Relaxed structures: amorphous As24Sb15Ge11.5Te37.1Se12.4

A learned potential made each cell by melting and quenching, and set its density. DFT then relaxed only the atoms.

A cell of the glass (As20Ge9Sb12Se10Te30), relaxed in r2SCAN-D3:
81
Lattice="13.7595 0 0 0 13.7595 0 0 0 13.7595" pbc="T T T"
Ge 3.345 13.186 0.284
Sb 7.205 0.64 0.427
Te 10.531 7.934 0.691
As 11.696 12.935 1.224
As 3.641 1.447 1.624
Se 13.58 5.443 1.606
Te 1.01 1.804 1.67
Te 4.284 5.4 1.694
Te 8.54 11.199 1.787
Te 2.091 11.322 1.775
Sb 7.497 7.911 1.948
Sb 1.307 7.587 1.987
Te 10.965 2.499 2.184
As 7.648 5.041 2.218
Ge 0.143 13.148 2.273
Te 4.941 9.358 2.65
As 11.004 11.063 2.718
Te 10.107 4.899 3.154
As 3.087 6.507 3.743
Sb 6.862 1.584 4.292
Sb 1.845 4.174 4.264
Te 6.212 4.458 4.316
Se 13.627 9.443 4.627
Se 10.255 8.19 4.711
As 13.284 12.938 4.677
As 10.771 12.248 4.873
Te 7.749 12.272 4.891
Te 4.322 0.627 5.057
As 13.396 1.636 5.276
As 1.276 11.196 5.409
Te 13.327 5.266 5.583
Se 11.054 1.887 5.799
As 8.176 7.698 5.955
Sb 11.515 9.932 6.23
Te 4.461 9.846 6.286
Te 2.889 3.577 6.822
Ge 6.711 11.053 6.904
Te 7.524 2.124 7.054
Te 5.509 6.209 7.421
As 8.664 9.609 7.416
Sb 9.102 5.62 7.48
Te 0.418 1.215 7.739
Sb 5.002 1.069 7.83
Ge 0.991 5.142 7.783
Se 1.022 11 7.781
Ge 11.582 0.984 8.001
Te 11.476 6.884 8.244
As 1.489 7.529 8.252
As 3.469 10.997 8.409
Te 10.287 12.529 8.464
Ge 3.75 6.986 9.097
Te 6.179 12.451 9.068
Sb 8.57 0.805 9.734
Te 10.706 2.724 9.695
Se 0.06 4.147 9.725
Sb 7.463 6.053 9.855
Te 8.434 8.886 9.965
Te 6.507 2.962 10.322
As 11.087 8.398 10.342
Te 4.42 9.23 10.284
Se 0.681 7.851 10.503
Se 3.495 5.247 10.728
Te 12.69 11.863 11.036
Te 3.178 1.388 11.164
Ge 1.116 5.604 11.307
As 1.584 11.481 11.406
Se 9.248 5.126 11.748
Ge 10.971 6.651 12.186
As 1.494 13.672 12.516
Te 9.27 13.726 12.451
Te 5.606 12.387 13.05
Te 6.322 3.31 13.11
Ge 12.981 5.194 13.065
Sb 9.689 10.318 13.09
Te 11.718 2.85 13.186
As 3.638 2.895 13.33
Se 6.802 7.715 13.27
As 1.551 9.962 13.326
As 12.254 11.05 13.464
Sb 4.429 9.068 13.604
As 2.89 6.848 13.745

A cell of the glass (As18Ge9Sb12Se10Te29), relaxed in r2SCAN-D3:
78
Lattice="13.5986 0 0 0 13.5986 0 0 0 13.5986" pbc="T T T"
As 5.411 3.201 0.209
Ge 10.792 9.479 0.759
Ge 0.482 8.285 0.908
Se 9.014 11.066 0.963
As 6.092 12.787 1.08
Te 3.739 0.425 1.244
Te 12.637 2.489 1.165
Sb 1.496 3.814 1.157
As 2.915 8.059 1.443
As 3.047 10.545 1.507
Te 12.981 13.272 1.548
Te 9.469 3.631 2.013
As 10.047 7.417 1.96
As 5.489 10.537 1.961
Te 12.962 6.254 2.134
As 12.782 10.027 2.076
Sb 9.849 0.22 2.671
Te 7.637 8.223 2.887
Se 7.069 0.151 3.073
As 7.145 3.94 3.164
As 11.73 8.246 3.593
As 3.95 3.563 3.693
As 3.975 1.043 3.803
Te 2.446 7.066 3.909
As 11.226 3.909 3.997
As 1.48 1.085 4.095
Te 10.463 11.383 4.069
As 1.499 3.563 4.178
Ge 7.752 6.035 4.324
Sb 7.76 11.047 4.824
Te 10.763 1.538 5.048
Te 0.867 10.556 5.129
Se 4.751 10.342 5.204
Te 7.293 2.641 5.403
Te 10.119 5.808 5.464
Ge 4.083 8.112 5.677
As 12.978 12.505 6.022
Sb 4.741 3.677 6.259
As 1.521 0.134 6.374
Te 6.026 6.371 6.391
Ge 0.397 8.207 6.478
Te 8.558 8.96 6.604
Te 1.461 4.302 6.792
Se 8.227 12.858 6.79
Se 4.601 0.35 7.101
Sb 3.407 11.507 7.279
Te 2.793 8.206 7.941
Te 1.121 1.858 8.33
Ge 12.926 11.637 8.338
Te 12.333 9.142 8.4
Sb 8.478 10.98 8.517
Sb 11.06 2.739 8.825
Te 8.317 3.58 8.751
Sb 6.098 0.186 9.219
Te 5.595 10.994 9.333
Te 11.973 5.384 9.439
Se 11.143 12.831 9.409
Te 1.444 12.477 9.608
As 4.778 4.18 9.81
Te 2.279 5.175 10.03
Se 6.283 7.69 10.258
Te 8.82 8.45 10.997
Se 4.326 0.355 11.194
Ge 8.347 4.337 11.238
Ge 6.203 5.574 11.27
Se 11.264 2.263 11.407
Ge 4.243 2.667 11.679
Te 1.618 3.126 11.919
Te 0.009 8.46 11.901
Sb 10.98 4.793 11.976
As 11.285 9.605 11.963
Sb 11.385 12.397 11.996
Sb 7.839 10.903 12.145
Te 3.411 10.21 12.511
Te 0.486 12.76 12.488
Te 7.697 2.298 12.769
Sb 5.892 9.141 13.297
Se 5.475 5.59 13.542

A cell of the glass (As20Ge9Sb12Se10Te30), relaxed in r2SCAN-D3:
81
Lattice="13.7595 0 0 0 13.7595 0 0 0 13.7595" pbc="T T T"
As 12.687 6.832 0.096
Sb 4.709 10.886 0.269
Sb 4.982 0.045 0.387
Te 8.355 9.418 0.525
As 8.949 5.512 0.681
As 2.448 0.278 1.152
Se 2.215 4.546 1.202
Ge 7.121 7.192 1.245
Te 2.162 11.135 1.532
Te 12.159 12.958 1.834
Te 5.823 3.321 2.041
Te 10.883 6.562 2.032
Te 2.687 8.193 2.136
Sb 8.667 3.369 2.469
As 6.246 13.675 2.686
Te 12.031 3.395 2.858
Sb 8.489 10.668 2.991
As 9.163 0.642 3.321
Se 6.016 11.371 3.403
As 6.313 7.149 3.612
Te 0.323 7.611 3.573
Te 2.202 0.771 3.747
As 11.621 0.867 3.787
As 13.218 10.056 3.965
As 4.333 8.624 4.185
As 8.352 8.363 4.345
Te 2.669 3.462 4.434
Se 8.439 4.857 4.541
As 5.301 3.343 4.671
Sb 5.256 0.666 5.049
Te 1.661 11.008 5.11
Te 12.603 4.167 5.407
Te 8.22 0.833 5.71
Te 3.295 6.693 5.762
Te 11.916 8.917 5.931
Sb 9.897 3.92 6.447
Sb 10.045 11.052 6.494
Te 7.669 9.562 6.569
As 13.21 12.751 7.02
As 1.259 0.721 7.233
Se 9.666 6.419 7.226
As 5.519 6.783 7.248
Sb 1.581 9.564 7.521
Te 4.04 11.019 7.643
Te 5.895 4.335 7.965
As 11.749 0.722 8.129
Se 5.21 0.781 8.446
Ge 3.155 13.342 8.452
Te 2.557 4.09 8.552
As 13.704 3.762 9.144
Te 13.75 11.21 9.113
As 0.064 1.308 9.326
Te 9.85 10.832 9.278
Ge 9.804 6.143 9.568
Sb 1.722 6.769 9.569
Te 4.466 7.661 9.62
Te 10.015 3.494 9.759
Ge 10.693 13.204 9.987
As 12.034 6.812 10.315
Te 6.372 11.262 10.709
Te 7.987 7.411 10.828
Ge 5.595 0.135 10.892
As 8.496 0.265 10.93
Sb 5.876 5.334 11.06
Te 2.708 13.298 11.115
Te 3.489 3.121 11.308
Sb 3.719 10.641 11.327
Ge 13.677 4.074 11.625
Te 0.869 9.068 11.652
Se 12.231 12.957 11.805
Ge 8.921 2.492 11.866
As 11.65 5.289 12.215
Sb 11.857 8.747 12.152
Te 1.86 5.746 12.399
Se 6.936 3.32 12.7
Se 0.094 2.137 12.949
Se 8.616 12.771 12.955
Te 5.083 7.076 13.403
Ge 10.767 13.692 13.533
Se 10.485 2.311 13.666
Ge 2.317 2.567 13.717

A cell of the glass (As20Ge10Sb12Se10Te31), relaxed in r2SCAN-D3:
83
Lattice="13.8711 0 0 0 13.8711 0 0 0 13.8711" pbc="T T T"
Te 13.456 1.747 0.013
Sb 5.313 11.327 0.247
Te 1.802 11.08 0.383
Te 4.788 6.966 0.726
Te 8.029 10.492 0.762
As 0.834 3.689 1.42
As 2.251 7.464 1.404
Se 11.48 12.114 1.424
Sb 3.186 2.375 1.636
As 9.916 6.433 1.602
Ge 9.101 13.063 1.551
Te 9.998 2.362 1.744
As 12.298 5.732 1.85
Te 6.098 0.381 1.974
Sb 7.252 2.94 2.017
As 10.403 8.793 2.229
As 2.273 9.677 2.573
Sb 4.956 9.565 2.665
As 4.356 4.496 2.866
Te 12.829 8.004 3.037
Se 12.763 0.671 3.397
Se 7.16 7.24 3.464
Te 2.29 5.944 3.595
As 8.86 5.508 3.666
Sb 10.562 1.675 4.406
Se 1.261 12.377 4.449
Te 9.001 12.809 4.376
As 0.16 2.472 4.459
Sb 8.857 8.919 4.541
Ge 6.53 0.125 4.685
Te 12.145 4.265 4.821
Te 3.499 1.256 4.938
Te 5.399 11.294 4.927
Te 7.355 2.788 5.131
Sb 4.671 3.734 5.441
Te 9.951 6.631 5.788
Te 12.093 10.055 5.816
Ge 2.939 11.311 5.786
As 2.336 8.949 5.936
Ge 0.379 13.273 6.538
As 11.901 12.511 6.575
Se 0.085 1.737 6.781
Te 5.716 6.951 6.948
Te 13.61 6.563 7.197
Ge 0.269 9.085 7.204
As 3.581 0.987 7.569
Te 6.071 0.183 7.729
As 2.424 12.689 7.755
Ge 3.758 8.382 7.871
Se 7.888 4.072 8.54
Te 8.644 9.349 8.601
As 8.684 11.97 8.63
Se 4.697 10.23 9.046
Te 11.316 12.246 9.163
Sb 10.457 3.452 9.313
Ge 11.287 9.462 9.343
Se 4.564 3.68 9.406
As 5.473 5.929 9.444
Se 0.456 9.909 9.421
As 10.535 6.134 9.479
As 6.63 2.433 9.645
Te 13.594 3.735 9.676
Te 2.893 6.749 9.729
As 12.998 6.336 9.818
Te 0.181 0.161 10.193
Sb 2.614 11.431 10.164
Se 2.301 1.361 11.068
Ge 8.041 11.864 11.058
Te 5.636 12.884 11.364
Ge 0.808 3.027 11.997
Te 10.201 3.303 12.133
Ge 8.428 9.53 12.061
Sb 9.933 6.184 12.174
Te 11.102 9.821 12.155
Te 7.065 5.719 12.317
Te 2.264 9.082 12.314
Te 9.492 13.704 12.294
Sb 5.075 8.899 12.519
Sb 7.061 2.947 12.735
Te 4.169 3.17 12.977
As 11.715 12.398 12.964
Te 13.034 6.422 13.136
As 1.459 5.073 13.323

A cell of the glass (As18Ge9Sb12Se10Te29), relaxed in r2SCAN-D3:
78
Lattice="13.5986 0 0 0 13.5986 0 0 0 13.5986" pbc="T T T"
Te 11.348 7.516 0.044
Sb 4.864 10.177 0.124
Ge 0.184 2.936 0.493
Te 8.998 1.582 0.623
Sb 1.698 12.596 0.988
Ge 6.3 5.095 1.359
Te 8.969 11.321 1.599
Te 2.306 4.154 1.846
Te 5.529 12.954 1.977
Se 8.42 5.816 2.109
Te 4.355 6.873 2.051
Te 1.736 9.803 2.224
Se 5.661 3.099 2.458
Sb 13.366 6.523 2.522
Sb 11.616 11.69 2.508
Te 11.692 4.191 2.692
Te 11.16 8.247 2.805
Te 6.193 9.295 2.922
Te 10.917 0.754 3.102
Se 0.813 0.806 3.457
As 3.118 1.583 3.59
Sb 7.898 2.561 3.753
Sb 7.63 13.249 3.9
As 3.861 12.795 4.044
Sb 0.1 3.23 4.547
As 7.643 7.758 4.526
As 5.815 6.212 5.15
Te 0.48 6.365 5.339
Se 0.094 9.926 5.497
As 3.616 9.35 5.617
Se 9.504 10.541 5.715
As 5.496 13.199 5.809
Te 3.053 3.035 5.864
Sb 11.895 8.043 6.084
As 13.106 12.226 6.124
Se 6.997 2.525 6.275
Ge 7.566 9.341 6.412
As 5.51 10.778 6.419
Te 9.688 5.358 6.584
Te 12.171 2.138 6.713
As 4.23 7.218 6.731
Ge 7.106 4.836 6.778
As 1.912 12.402 6.767
As 9.776 12.714 6.871
As 2.287 10.085 7.623
As 11.672 11.635 8.094
Sb 4.091 1.733 8.203
As 12.891 4.218 8.173
Se 7.844 8.573 8.612
Te 12.852 7.883 8.827
Se 6.192 5.003 8.935
Te 4.605 10.766 8.864
Te 8.114 12.836 8.857
Te 1.914 0.08 9.005
Ge 10.581 4.723 9.016
Sb 5.475 7.621 9.098
Te 2.757 3.917 9.534
Te 11.997 13.593 9.764
As 0.3 3.043 10.114
Te 10.66 7.098 10.237
Te 9.477 2.827 10.595
As 9.747 12.866 10.942
Te 10.53 10.405 11.357
Te 5.361 1.212 11.693
Te 6.758 10.754 11.818
Te 0.222 4.861 12.018
Se 7.928 6.501 12.008
Te 2.654 11.141 12.108
Ge 7.378 2.711 12.395
Sb 3.346 3.147 12.45
As 6.209 4.919 12.468
Se 1.625 1.229 12.581
Ge 10.804 3.268 13.096
As 4.077 7.612 13.144
Ge 8.73 9.483 13.172
Sb 1.586 8.732 13.273
Ge 9.555 5.537 13.573
Te 12.731 12.199 13.557

A cell of the glass (As20Ge9Sb12Se10Te30), relaxed in r2SCAN-D3:
81
Lattice="13.7595 0 0 0 13.7595 0 0 0 13.7595" pbc="T T T"
As 12.537 1.518 0.15
Sb 5.632 7.828 0.437
Te 5.453 5.038 0.601
As 5.308 12.784 0.576
Te 10.207 0.347 0.656
Te 2.235 8.661 1.008
Sb 13.162 8.14 1.406
Te 11.901 5.157 1.463
Se 7.21 11.695 1.512
Ge 2.688 1.992 1.608
Te 12.762 11.198 1.829
Te 9.795 8.412 1.87
Te 2.213 4.45 2.287
Te 5.131 1.543 2.488
As 12.998 1.371 2.588
Se 1.381 0.384 2.809
Ge 13.568 3.772 2.947
Te 8.117 5.041 3.009
Ge 6.82 7.531 3.021
Sb 10.191 11.037 3.077
Sb 10.517 6.265 3.733
Te 4.196 7.196 3.718
As 0.777 10.481 3.696
Te 10.198 0.575 4.16
Te 0.122 7.954 4.201
Te 3.741 11.872 4.281
Se 7.226 9.856 4.894
Sb 4.779 0.675 5.192
Te 5.767 3.761 5.167
Te 12.793 4.31 5.348
Sb 13.12 12.106 5.358
Te 11.111 10.131 5.601
Te 7.935 13.707 5.578
Se 2.385 1.77 5.89
Ge 5.211 10.553 5.917
Sb 11.937 1.663 6.183
Ge 4.46 6.794 6.236
Ge 3.818 3.431 6.841
Te 6.803 5.896 6.944
Ge 8.422 10.928 6.857
Se 2.619 5.474 7.086
Se 3.812 8.978 7.077
Te 9.652 2.795 7.347
Se 0.912 11.927 7.404
Se 10.119 7.574 7.849
Te 0.207 8.077 7.886
As 7.842 8.392 7.985
Te 5.933 11.979 8.038
Te 10.436 13.252 8.405
Sb 3.064 0.248 8.816
As 11.466 4.006 8.801
Te 4.876 2.395 9.031
As 9.725 5.685 9.265
Sb 0.104 10.511 9.421
Sb 10.934 10.622 9.409
As 0.842 1.602 9.629
Sb 4.722 10.086 9.8
Sb 0.26 6.365 10.114
Te 4.513 6.303 10.48
Te 7.509 9.22 10.513
Ge 11.3 0.636 10.584
Se 8.508 2.668 10.816
As 13.578 13.446 10.818
As 7.349 4.827 10.95
As 10.897 3.063 11.065
Te 3.612 12.437 11.142
As 7.438 12.968 11.482
Te 1.412 3.187 11.601
Te 10.636 6.256 11.688
As 5.157 4.117 11.839
As 2.338 6.496 11.825
Te 13.273 8.431 11.934
Se 10.877 10.969 12.014
Ge 9.839 13.118 12.053
As 2.13 8.917 12.168
As 2.453 1.207 12.964
As 6.668 11.144 12.988
As 8.42 5.551 13.086
As 8.032 7.969 13.116
Te 6.568 1.024 13.169
As 0.424 13.546 13.209
